Relaxed structures from a DFT study of interstitial H in amorphous InGaZnO4

They can include metastable forms and reference structures, such as a clean host or a free molecule. Learned potentials proposed many of the starting structures, and made any amorphous part.

A periodic cell (Ga24HIn24O96Zn24, charge +1), relaxed in r2SCAN:
169
Lattice="12.9211 0 0 0 12.9211 0 0 0 12.9211" pbc="T T T"
O 10.729 6.817 0.035
O 3.619 12.326 0.062
Zn 11.935 5.226 0.16
Ga 8.897 6.838 0.187
O 9.066 11.453 0.249
O 8.331 3.669 0.29
In 3.744 4.692 0.496
O 2.884 6.766 0.476
Ga 9.983 0.056 0.61
O 5.967 7.878 0.623
Ga 4.146 8.208 0.789
O 1.247 11.227 0.843
O 6.438 1.488 1.147
O 5.831 4.87 1.133
O 11.418 9.707 1.063
O 3.473 2.478 1.33
In 7.488 9.799 1.281
O 0.541 2.539 1.422
O 9.61 1.629 1.463
In 12.115 7.829 1.511
Ga 12.504 11.076 1.515
Ga 7.928 2.442 1.634
O 11.49 12.641 1.616
O 12.877 5.85 1.714
O 3.695 9.721 1.684
O 8.149 6.527 1.885
In 11.481 2.647 2.034
Ga 6.243 6.492 1.992
In 2.921 11.59 2.025
Zn 1.74 6.548 2.216
Ga 1.991 3.183 2.291
Zn 4.911 1.518 2.379
O 2.806 4.878 2.394
O 4.526 7.297 2.599
O 0.939 8.342 2.695
O 10.699 4.324 2.915
O 6.155 10.052 2.857
O 8.831 9.874 2.963
O 3.735 0.148 3.145
Zn 9.337 5.618 3.098
O 10.809 7.232 3.248
O 8.089 2.913 3.367
O 12.587 10.946 3.378
Zn 12.079 5.486 3.651
In 4.24 9.208 3.668
O 4.955 2.862 3.751
In 11.287 12.568 3.84
O 6.209 5.903 3.94
Ga 9.848 8.645 3.923
O 9.181 0.205 4.046
O 11.584 1.748 3.95
Zn 4.084 6.003 3.982
Ga 0.868 9.685 3.968
O 2.519 10.608 4.007
O 1.829 2.893 4.097
Zn 9.622 2.171 4.337
O 1.079 6.008 4.3
Ga 7.269 9.72 4.269
In 6.644 3.873 4.392
H 1.497 5.151 4.497
O 8.177 8.158 4.713
Ga 3.526 3.02 4.883
O 8.626 5.284 4.983
In 2.944 12.699 5.029
O 0.927 0.237 5.145
O 3.365 7.688 5.114
Ga 7.402 6.648 5.233
Ga 7.882 12.748 5.231
O 5.525 9.424 5.328
In 0.19 2.411 5.355
O 3.708 4.781 5.404
O 10.635 9.475 5.358
O 6.121 0.172 5.481
O 12.049 4.384 5.453
Ga 1.632 7.301 5.555
O 0.534 8.761 5.596
O 7.782 10.884 5.636
O 11.274 12.331 5.893
O 3.563 1.6 6.061
O 9.561 2.712 6.184
O 6.287 3.492 6.359
In 10.113 4.717 6.471
In 9.789 11.051 6.496
Zn 4.721 8.027 6.61
In 5.646 11.173 6.638
O 3.586 11.607 6.658
Ga 12.905 12.61 6.659
O 6.498 6.882 6.816
In 11.732 8.513 6.918
In 5.686 1.602 7.002
O 1.588 3.573 6.986
O 10.504 6.825 7.026
O 8.644 12.851 6.985
Zn 0.077 4.895 7.105
O 1.285 6.446 7.18
O 0.031 1.444 7.271
In 3.058 5.075 7.333
Ga 9.092 1.633 7.545
Zn 6.675 4.997 7.469
O 0.468 11.161 7.639
Zn 2.356 1.939 7.755
Zn 2.309 10.781 7.76
O 3.898 6.873 7.984
O 5.511 9.592 8.047
O 8.601 5.085 8.097
O 10.695 10.077 8.069
O 11.526 4.29 8.212
O 5.799 12.613 8.226
Zn 6.711 8.122 8.419
O 7.536 1.991 8.53
O 4.351 2.058 8.537
Zn 12.043 2.365 8.645
Ga 9.415 6.717 8.554
Zn 1.733 7.707 8.739
O 2.779 9.31 8.844
O 10.317 1.487 8.88
O 12.753 8.352 8.931
O 8.477 8.246 9.006
O 2.15 0.487 9.085
O 5.958 4.924 9.205
Zn 7.378 0.116 9.263
O 3.126 4.406 9.328
In 12.399 10.423 9.425
Zn 9.418 9.825 9.546
In 4.208 0.168 9.553
Zn 7.989 3.732 9.591
Ga 4.431 9.543 9.599
In 4.448 6.279 9.95
O 8.939 11.808 9.923
O 11.969 12.499 9.915
O 10.464 6.368 9.98
In 4.87 3.348 10.104
Ga 11.261 4.633 10.06
Ga 10.286 0.213 10.172
O 5.535 8.103 10.219
Ga 0.823 0.012 10.28
O 12.767 3.138 10.291
O 2.263 6.675 10.421
In 1.451 4.59 10.534
O 1.129 11.112 10.541
O 4.162 11.169 10.486
O 9.712 3.732 10.583
O 10.898 9.564 10.834
In 11.804 7.601 10.938
O 6.583 12.89 11.11
O 4.39 1.573 11.235
O 6.77 3.181 11.178
O 12.583 5.547 11.182
O 4.811 4.997 11.631
Zn 7.912 11.569 11.628
O 9.951 0.987 11.846
Zn 6.769 8.128 11.761
O 1.004 0.878 11.874
O 7.656 6.206 11.888
Ga 1.988 7.596 11.988
O 3.325 8.913 11.997
In 2.409 10.765 12.041
Zn 5.244 11.673 12.116
Zn 6.254 1.549 12.15
Ga 9.697 2.887 12.192
O 2.15 3.648 12.237
Zn 0.159 2.593 12.274
Ga 6.76 4.669 12.384
O 0.32 8.144 12.372
O 6.564 10.341 12.364
In 2.834 1.471 12.579
Zn 10.142 9.836 12.6
O 8.577 8.651 12.752
O 11.35 3.368 12.916

A periodic cell (Ga24HIn24O96Zn24, charge +1), relaxed in HSE06:
169
Lattice="12.9211 0 0 0 12.9211 0 0 0 12.9211" pbc="T T T"
O 11.354 3.372 0.003
O 10.714 6.828 0.04
O 3.614 12.317 0.056
Zn 11.918 5.241 0.158
Ga 8.884 6.849 0.195
O 8.316 3.639 0.267
O 9.082 11.459 0.254
In 3.734 4.702 0.487
O 2.882 6.774 0.482
Ga 9.996 0.06 0.612
O 5.941 7.867 0.623
Ga 4.136 8.211 0.805
O 1.254 11.23 0.853
O 6.439 1.494 1.142
O 5.813 4.876 1.106
O 11.441 9.705 1.053
O 3.459 2.457 1.324
In 7.501 9.823 1.293
O 0.53 2.542 1.431
O 9.619 1.631 1.463
In 12.103 7.83 1.516
Ga 12.512 11.073 1.525
Ga 7.932 2.436 1.632
O 11.492 12.631 1.619
O 12.859 5.862 1.717
O 3.701 9.717 1.712
O 8.133 6.506 1.88
In 11.482 2.661 2.039
Ga 6.232 6.485 1.983
In 2.925 11.577 2.027
Zn 1.725 6.54 2.21
Ga 1.991 3.174 2.284
Zn 4.903 1.516 2.377
O 2.793 4.866 2.369
O 4.537 7.296 2.619
O 0.916 8.342 2.7
O 10.696 4.325 2.91
O 6.166 10.047 2.853
O 8.834 9.876 2.972
O 3.743 0.12 3.145
Zn 9.329 5.618 3.109
O 10.794 7.237 3.242
O 8.083 2.921 3.361
O 12.584 10.953 3.382
Zn 12.07 5.494 3.651
In 4.243 9.211 3.678
O 4.943 2.86 3.755
In 11.28 12.578 3.822
O 11.589 1.746 3.943
O 6.215 5.872 3.941
Ga 9.832 8.637 3.928
O 9.184 0.21 4.049
Zn 4.102 6.011 4.013
Ga 0.86 9.686 3.969
O 2.512 10.598 4.003
O 1.829 2.894 4.092
Zn 9.621 2.176 4.343
O 1.087 6.009 4.301
Ga 7.266 9.722 4.27
In 6.632 3.85 4.39
H 1.506 5.157 4.494
O 8.15 8.143 4.682
Ga 3.517 3.024 4.888
O 8.638 5.293 5.003
In 2.948 12.705 5.022
O 3.36 7.695 5.122
O 0.95 0.253 5.158
Ga 7.395 6.637 5.23
Ga 7.901 12.732 5.241
In 0.191 2.413 5.344
O 5.521 9.445 5.322
O 12.04 4.38 5.449
O 3.71 4.776 5.425
O 10.615 9.431 5.38
O 6.148 0.165 5.509
Ga 1.627 7.304 5.554
O 0.525 8.757 5.598
O 7.799 10.874 5.636
O 11.294 12.284 5.855
O 3.58 1.6 6.056
O 9.567 2.709 6.196
O 6.315 3.473 6.354
In 10.112 4.71 6.483
In 9.809 11.032 6.482
Zn 4.717 8.033 6.616
In 5.643 11.181 6.636
O 3.591 11.604 6.629
Ga 12.9 12.623 6.645
O 6.492 6.879 6.808
In 11.727 8.496 6.928
In 5.692 1.601 7.002
O 1.594 3.567 6.972
O 10.513 6.81 7.047
O 8.685 12.83 6.975
Zn 0.076 4.883 7.091
O 12.902 1.456 7.239
O 1.278 6.444 7.171
In 3.041 5.083 7.34
Ga 9.114 1.608 7.542
Zn 6.679 4.988 7.473
Zn 2.306 10.794 7.738
O 0.472 11.203 7.657
Zn 2.386 1.953 7.754
O 3.864 6.881 7.988
O 5.524 9.593 8.032
O 8.598 5.074 8.117
O 10.709 10.079 8.062
O 11.527 4.296 8.215
O 5.789 12.613 8.23
Zn 6.719 8.12 8.419
O 7.56 1.967 8.524
O 4.371 2.061 8.538
Zn 12.037 2.373 8.644
Ga 9.42 6.702 8.568
Zn 1.745 7.713 8.737
O 2.79 9.325 8.82
O 10.321 1.472 8.889
O 12.758 8.365 8.927
O 8.488 8.237 8.997
O 2.16 0.501 9.087
O 5.88 4.946 9.168
Zn 7.371 0.104 9.272
O 3.084 4.393 9.321
In 12.407 10.426 9.421
Zn 9.437 9.819 9.537
In 4.21 0.183 9.556
Zn 8.031 3.684 9.589
Ga 4.437 9.561 9.572
In 4.429 6.297 9.945
O 8.941 11.807 9.936
O 11.976 12.491 9.936
O 10.481 6.365 9.983
In 4.849 3.371 10.095
Ga 11.277 4.631 10.063
Ga 10.293 0.202 10.18
O 5.518 8.118 10.215
Ga 0.832 0.009 10.274
O 12.776 3.15 10.29
O 2.267 6.682 10.432
O 1.132 11.113 10.545
O 4.17 11.179 10.469
O 9.737 3.722 10.592
In 1.451 4.595 10.555
O 10.908 9.556 10.831
In 11.809 7.602 10.934
O 6.754 3.211 11.148
O 6.584 12.902 11.124
O 4.386 1.589 11.224
O 12.588 5.548 11.184
O 4.785 5.006 11.617
Zn 7.915 11.59 11.649
Zn 6.746 8.144 11.779
O 1.028 0.885 11.859
O 9.963 0.984 11.85
O 7.649 6.217 11.896
Ga 1.987 7.604 11.997
O 3.297 8.934 12.031
In 2.401 10.78 12.045
Zn 6.255 1.578 12.139
Zn 5.244 11.669 12.102
Ga 9.712 2.882 12.201
O 2.153 3.651 12.245
Zn 0.166 2.59 12.278
Ga 6.753 4.681 12.369
O 0.312 8.121 12.367
O 6.574 10.351 12.386
In 2.844 1.467 12.571
Zn 10.149 9.828 12.605
O 8.57 8.661 12.779

A periodic cell (Ga24HIn24O96Zn24, charge -1), relaxed in r2SCAN:
169
Lattice="12.9211 0 0 0 12.9211 0 0 0 12.9211" pbc="T T T"
O 11.426 3.404 0.017
Zn 11.925 5.287 0.08
O 3.551 12.333 0.076
Ga 8.849 6.86 0.184
O 9.043 11.523 0.203
O 8.304 3.726 0.28
In 3.678 4.685 0.517
O 2.808 6.764 0.499
Ga 9.988 0.103 0.574
O 5.925 7.908 0.645
Ga 4.079 8.179 0.822
O 1.193 11.274 0.839
O 11.36 9.742 1.033
O 6.454 1.497 1.128
O 5.788 4.889 1.124
O 0.731 2.166 1.223
O 9.649 1.741 1.333
O 3.479 2.546 1.343
In 7.359 9.767 1.281
In 12.045 7.862 1.524
Ga 12.455 11.088 1.52
Ga 7.931 2.479 1.619
O 12.818 5.921 1.615
O 11.453 12.66 1.613
O 3.633 9.704 1.695
O 8.12 6.519 1.878
In 11.717 2.672 2.025
Ga 6.21 6.481 2.027
In 2.877 11.58 2.035
Zn 1.623 6.531 2.34
Zn 4.897 1.544 2.351
Ga 1.868 3.172 2.351
O 2.775 4.857 2.425
O 4.485 7.279 2.608
O 0.877 8.462 2.621
O 8.711 9.954 2.935
O 6.043 10.059 2.87
H 0.291 3.783 2.958
O 10.647 4.221 3.017
O 3.812 0.093 3.123
Zn 9.441 5.694 3.085
O 10.663 7.344 3.138
O 8.072 2.895 3.355
O 12.518 10.975 3.383
Zn 12.32 5.155 3.66
In 4.149 9.186 3.692
O 5.056 2.821 3.766
In 11.238 12.598 3.842
O 11.655 1.731 3.924
Zn 3.879 5.942 3.923
O 6.194 5.912 3.937
Ga 9.752 8.727 3.865
O 9.182 0.296 4.018
Ga 0.804 9.712 3.972
O 2.464 10.625 4.002
O 2.033 2.518 4.077
Zn 9.742 2.376 4.232
O 1.015 6.076 4.223
Ga 7.175 9.759 4.269
In 6.687 3.904 4.41
O 8.106 8.208 4.692
Ga 3.621 2.989 4.876
O 8.629 5.327 4.977
In 2.958 12.755 4.997
O 3.286 7.674 5.1
O 0.934 0.193 5.173
Ga 7.379 6.671 5.209
Ga 7.88 12.821 5.187
In 0.3 2.398 5.318
O 5.468 9.424 5.349
O 10.562 9.509 5.321
O 3.836 4.734 5.422
O 6.125 0.212 5.488
O 12.033 4.266 5.519
Ga 1.503 7.258 5.464
O 0.492 8.807 5.612
O 7.738 10.938 5.601
O 11.245 12.346 5.903
O 3.643 1.592 6.107
O 9.515 2.742 6.136
O 6.356 3.489 6.38
In 10.1 4.729 6.47
In 9.741 11.076 6.476
Zn 4.667 8.001 6.556
In 5.634 11.213 6.632
O 3.582 11.598 6.589
Ga 12.881 12.611 6.665
O 6.483 6.89 6.806
In 11.68 8.528 6.869
In 5.695 1.628 7.032
O 1.61 3.547 6.954
O 10.443 6.849 7.01
O 8.621 12.879 6.965
Zn 0.089 4.878 7.078
O 1.253 6.453 7.167
O 0.046 1.444 7.267
In 3.029 5.109 7.27
Ga 9.084 1.664 7.504
Zn 6.653 5.008 7.492
O 0.442 11.16 7.642
Zn 2.402 1.922 7.737
Zn 2.307 10.877 7.764
O 3.868 6.905 7.958
O 10.633 10.077 8.042
O 8.578 5.078 8.127
O 5.551 9.683 8.091
O 11.501 4.328 8.205
O 5.78 12.648 8.231
Zn 6.656 8.138 8.39
O 7.554 2.006 8.546
Ga 9.365 6.733 8.545
O 4.358 2.082 8.591
Zn 12.039 2.402 8.593
Zn 1.704 7.751 8.692
O 10.312 1.524 8.841
O 2.774 9.348 8.796
O 12.702 8.354 8.898
O 2.205 0.358 8.952
O 8.425 8.261 8.995
Zn 7.378 0.131 9.243
O 5.889 4.964 9.206
O 3.08 4.448 9.285
In 12.346 10.407 9.396
Zn 9.357 9.851 9.528
In 4.242 0.209 9.631
Zn 8.004 3.712 9.633
Ga 4.409 9.588 9.583
O 11.959 12.499 9.816
In 4.387 6.313 9.935
O 8.91 11.851 9.915
Ga 11.223 4.655 10.044
O 10.41 6.387 9.97
Ga 10.294 0.242 10.13
In 4.8 3.398 10.145
Ga 0.844 12.878 10.142
O 12.741 3.18 10.246
O 5.487 8.128 10.212
O 2.227 6.723 10.405
In 1.424 4.638 10.509
O 1.084 11.068 10.515
O 4.114 11.186 10.509
O 9.716 3.737 10.651
O 10.829 9.593 10.816
In 11.748 7.635 10.92
O 6.487 0.007 11.076
O 12.553 5.595 11.122
O 6.719 3.21 11.177
O 4.291 1.627 11.305
O 4.748 5.04 11.639
Zn 7.849 11.644 11.633
O 1.026 0.88 11.678
O 10.018 1.012 11.802
Zn 6.704 8.11 11.757
O 7.603 6.234 11.877
Ga 1.937 7.605 12.003
O 3.277 8.92 12.02
In 2.342 10.765 12.048
Zn 6.17 1.583 12.155
Zn 0.143 2.554 12.159
O 2.092 3.702 12.216
Zn 5.172 11.691 12.155
Ga 9.735 2.897 12.288
O 0.275 8.207 12.317
Ga 6.721 4.693 12.389
O 6.517 10.397 12.372
Zn 10.064 9.875 12.593
In 2.703 1.49 12.688
O 8.508 8.676 12.749
O 10.672 6.851 12.899

A periodic cell (Ga24HIn24O96Zn24, charge -1), relaxed in HSE06:
169
Lattice="12.9211 0 0 0 12.9211 0 0 0 12.9211" pbc="T T T"
O 11.428 3.413 0.031
Zn 11.913 5.305 0.073
O 3.546 12.326 0.075
Ga 8.838 6.871 0.191
O 9.081 11.534 0.189
O 8.291 3.7 0.262
In 3.672 4.69 0.503
O 2.812 6.767 0.499
Ga 10.013 0.111 0.569
O 5.912 7.91 0.655
Ga 4.07 8.179 0.842
O 1.202 11.265 0.854
O 11.383 9.736 1.021
O 6.451 1.503 1.122
O 5.77 4.897 1.097
O 0.718 2.192 1.232
O 9.653 1.741 1.327
O 3.474 2.533 1.327
In 7.333 9.751 1.293
In 12.025 7.861 1.537
Ga 12.463 11.082 1.529
Ga 7.934 2.468 1.615
O 12.793 5.929 1.621
O 11.461 12.651 1.614
O 3.629 9.692 1.728
O 8.106 6.5 1.872
In 11.726 2.703 2.037
Ga 6.202 6.467 2.027
In 2.882 11.564 2.04
Ga 1.884 3.16 2.342
Zn 1.602 6.526 2.327
Zn 4.891 1.54 2.35
O 2.767 4.849 2.401
O 4.492 7.269 2.623
O 0.847 8.461 2.629
O 8.69 9.942 2.933
O 6.034 10.05 2.881
H 0.284 3.772 2.987
O 10.636 4.214 3.029
O 3.8 0.08 3.123
Zn 9.433 5.693 3.098
O 10.638 7.352 3.129
O 8.062 2.904 3.346
O 12.51 10.98 3.387
Zn 12.325 5.152 3.671
In 4.146 9.182 3.708
O 5.038 2.819 3.77
In 11.232 12.613 3.823
O 11.66 1.732 3.916
Zn 3.855 5.928 3.921
O 6.205 5.88 3.933
Ga 9.725 8.72 3.869
O 9.185 0.298 4.017
Ga 0.793 9.715 3.972
O 2.455 10.615 4.002
O 2.029 2.538 4.078
Zn 9.741 2.395 4.233
O 1.03 6.082 4.219
Ga 7.163 9.757 4.276
In 6.672 3.882 4.408
O 8.076 8.195 4.674
Ga 3.612 2.992 4.887
O 8.64 5.333 4.999
In 2.963 12.761 4.995
O 3.278 7.677 5.096
O 0.958 0.21 5.183
Ga 7.373 6.655 5.205
Ga 7.896 12.807 5.19
In 0.295 2.403 5.307
O 10.535 9.472 5.335
O 3.831 4.732 5.437
O 5.457 9.435 5.359
O 6.148 0.204 5.511
O 12.025 4.268 5.522
Ga 1.498 7.263 5.462
O 0.476 8.803 5.612
O 7.747 10.931 5.598
O 11.268 12.301 5.864
O 3.654 1.59 6.104
O 9.525 2.741 6.146
O 6.37 3.476 6.374
In 10.102 4.724 6.482
Zn 4.666 7.978 6.542
In 9.759 11.065 6.459
In 5.634 11.22 6.636
O 3.59 11.6 6.571
Ga 12.879 12.625 6.649
O 6.48 6.887 6.801
O 1.614 3.546 6.942
In 11.671 8.518 6.875
O 8.659 12.862 6.948
In 5.701 1.626 7.031
O 10.457 6.836 7.03
Zn 0.09 4.87 7.073
O 12.919 1.459 7.233
O 1.251 6.452 7.158
In 3.017 5.113 7.275
Ga 9.104 1.642 7.498
Zn 6.663 4.999 7.497
Zn 2.424 1.944 7.74
Zn 2.304 10.853 7.72
O 0.452 11.202 7.658
O 3.846 6.907 7.955
O 10.648 10.085 8.031
O 8.581 5.07 8.145
O 5.588 9.707 8.101
O 11.504 4.331 8.211
O 5.77 12.658 8.234
Zn 6.67 8.146 8.383
O 7.578 1.986 8.537
O 4.378 2.091 8.586
Zn 12.034 2.406 8.596
Ga 9.375 6.721 8.557
Zn 1.713 7.754 8.692
O 10.315 1.508 8.846
O 2.795 9.352 8.773
O 12.709 8.372 8.89
O 2.201 0.408 8.977
O 8.439 8.253 8.986
O 5.825 4.982 9.171
Zn 7.367 0.124 9.258
O 3.047 4.439 9.278
In 12.358 10.415 9.392
Zn 9.378 9.847 9.517
In 4.231 0.224 9.62
Zn 8.052 3.664 9.633
Ga 4.423 9.607 9.563
O 11.964 12.492 9.842
In 4.373 6.326 9.926
O 8.91 11.852 9.924
Ga 11.241 4.653 10.048
O 10.431 6.386 9.972
Ga 10.297 0.232 10.137
In 4.79 3.417 10.13
O 12.755 3.186 10.248
O 5.47 8.137 10.21
Ga 0.848 12.881 10.152
O 2.236 6.728 10.413
In 1.427 4.64 10.523
O 1.092 11.074 10.519
O 4.12 11.201 10.491
O 9.742 3.731 10.662
O 10.84 9.586 10.81
In 11.755 7.638 10.916
O 6.5 0.016 11.093
O 6.71 3.236 11.149
O 12.562 5.595 11.12
O 4.296 1.634 11.286
O 4.728 5.043 11.622
O 1.041 0.879 11.69
Zn 7.855 11.658 11.659
O 10.038 1.018 11.802
Zn 6.685 8.108 11.768
O 7.596 6.242 11.885
Ga 1.941 7.613 12.007
Zn 6.176 1.608 12.142
O 3.256 8.941 12.054
In 2.335 10.78 12.055
Zn 5.172 11.697 12.135
Zn 0.151 2.556 12.169
O 2.101 3.702 12.214
Ga 9.75 2.894 12.3
O 0.272 8.184 12.306
Ga 6.719 4.698 12.378
O 6.522 10.414 12.402
Zn 10.068 9.868 12.598
In 2.723 1.49 12.667
O 8.496 8.683 12.768
O 10.658 6.861 12.9

A periodic cell (Ga24HIn24O96Zn24, charge +1), relaxed in r2SCAN:
169
Lattice="12.9211 0 0 0 12.9211 0 0 0 12.9211" pbc="T T T"
Zn 11.891 5.239 0.109
O 3.604 12.269 0.052
Ga 8.86 6.858 0.169
O 8.343 3.714 0.262
O 9.031 11.488 0.253
In 3.77 4.609 0.476
O 2.836 6.702 0.511
Ga 9.951 0.096 0.602
O 5.921 7.865 0.637
Ga 4.098 8.164 0.836
O 1.227 11.228 0.876
O 11.393 9.778 1.049
O 6.472 1.503 1.138
O 5.841 4.851 1.121
O 3.497 2.368 1.29
In 7.475 9.829 1.285
O 0.536 2.547 1.417
In 12.022 7.868 1.425
O 9.607 1.678 1.454
Ga 12.472 11.141 1.535
Ga 7.933 2.503 1.617
O 12.87 5.955 1.583
O 11.46 12.702 1.602
O 3.581 9.653 1.75
O 8.136 6.526 1.869
In 11.477 2.694 2.031
Ga 6.232 6.479 1.995
In 2.921 11.58 2.036
Zn 1.741 6.208 2.167
Ga 2.037 3.033 2.294
Zn 4.949 1.474 2.372
O 2.895 4.703 2.398
O 4.495 7.259 2.615
O 0.69 8.596 2.807
O 6.114 10.041 2.841
O 10.8 4.438 2.866
O 8.8 9.948 2.971
Zn 9.383 5.677 3.088
O 3.779 0.113 3.15
O 10.769 7.314 3.178
O 8.131 3.032 3.331
H 0.687 7.756 3.358
O 12.539 11.101 3.405
O 4.988 2.816 3.746
Zn 12.175 5.514 3.695
In 4.206 9.193 3.699
In 11.216 12.661 3.842
O 6.222 5.921 3.939
Ga 9.831 8.707 3.9
O 9.13 0.281 4.038
O 11.565 1.817 3.959
Zn 4.053 6.005 4.016
O 1.891 2.713 4.08
O 0.98 6.386 4.062
O 2.497 10.67 4.057
Ga 0.787 9.928 4.155
Zn 9.594 2.233 4.348
Ga 7.237 9.747 4.261
In 6.631 3.893 4.376
O 8.168 8.195 4.696
Ga 3.549 3.015 4.867
O 8.674 5.333 4.972
In 2.957 12.739 5.041
O 3.363 7.699 5.138
O 0.933 0.236 5.174
Ga 7.425 6.669 5.222
Ga 7.862 12.767 5.238
O 5.514 9.448 5.324
O 10.655 9.507 5.338
In 0.22 2.441 5.35
O 3.813 4.749 5.421
O 6.099 0.172 5.481
O 12.076 4.404 5.45
Ga 1.598 7.312 5.51
O 7.778 10.902 5.63
O 0.586 8.876 5.7
O 11.247 12.377 5.898
O 3.593 1.614 6.076
O 9.575 2.74 6.196
O 6.37 3.474 6.348
In 10.13 4.746 6.466
In 9.783 11.068 6.488
Zn 4.719 8.033 6.616
In 5.63 11.186 6.639
O 3.573 11.634 6.685
Ga 12.881 12.648 6.671
O 6.5 6.891 6.802
In 11.73 8.537 6.921
In 5.692 1.614 7
O 1.603 3.577 6.957
O 10.506 6.854 7.019
O 8.633 12.873 6.982
Zn 0.096 4.902 7.093
O 1.282 6.459 7.14
O 0.024 1.479 7.27
In 3.056 5.087 7.301
Zn 6.677 5.004 7.449
Ga 9.088 1.654 7.543
Zn 2.274 10.761 7.72
O 0.445 11.2 7.654
Zn 2.365 1.957 7.758
O 3.889 6.874 7.983
O 5.498 9.584 8.027
O 8.602 5.105 8.084
O 10.685 10.091 8.062
O 11.54 4.313 8.203
O 5.804 12.615 8.225
Zn 6.698 8.117 8.422
O 7.535 2.001 8.539
O 4.356 2.056 8.536
Ga 9.405 6.739 8.539
Zn 12.035 2.383 8.648
Zn 1.724 7.696 8.728
O 2.756 9.305 8.82
O 10.315 1.496 8.874
O 12.748 8.363 8.933
O 8.467 8.266 8.986
O 2.138 0.524 9.103
O 5.958 4.922 9.188
Zn 7.373 0.129 9.266
O 3.122 4.409 9.305
In 12.385 10.437 9.427
In 4.193 0.154 9.527
Zn 9.401 9.842 9.534
Zn 7.98 3.754 9.577
Ga 4.41 9.543 9.565
In 4.438 6.274 9.941
O 8.93 11.818 9.919
O 11.954 12.506 9.926
Ga 11.258 4.658 10.04
O 10.452 6.387 9.963
In 4.869 3.344 10.094
Ga 10.273 0.226 10.168
O 5.507 8.11 10.21
Ga 0.809 0.015 10.277
O 12.767 3.142 10.294
O 2.255 6.671 10.429
In 1.454 4.581 10.526
O 1.119 11.114 10.541
O 4.137 11.153 10.465
O 9.711 3.753 10.561
O 10.878 9.581 10.825
In 11.799 7.622 10.903
O 12.585 5.569 11.147
O 6.57 12.88 11.107
O 4.399 1.553 11.217
O 6.767 3.183 11.172
O 4.808 4.99 11.617
Zn 7.896 11.566 11.619
O 9.921 1.01 11.832
Zn 6.711 8.166 11.78
O 0.977 0.859 11.884
O 7.62 6.242 11.865
Ga 1.957 7.557 12.015
Zn 6.26 1.545 12.143
O 3.29 8.879 12.057
In 2.36 10.723 12.061
Zn 5.222 11.651 12.077
Ga 9.697 2.908 12.169
O 2.167 3.614 12.216
Zn 0.167 2.592 12.276
O 0.304 8.19 12.349
O 6.547 10.325 12.349
Ga 6.763 4.684 12.363
In 2.832 1.411 12.533
Zn 10.115 9.881 12.582
O 8.563 8.679 12.77
O 11.351 3.379 12.898
O 10.69 6.832 12.899
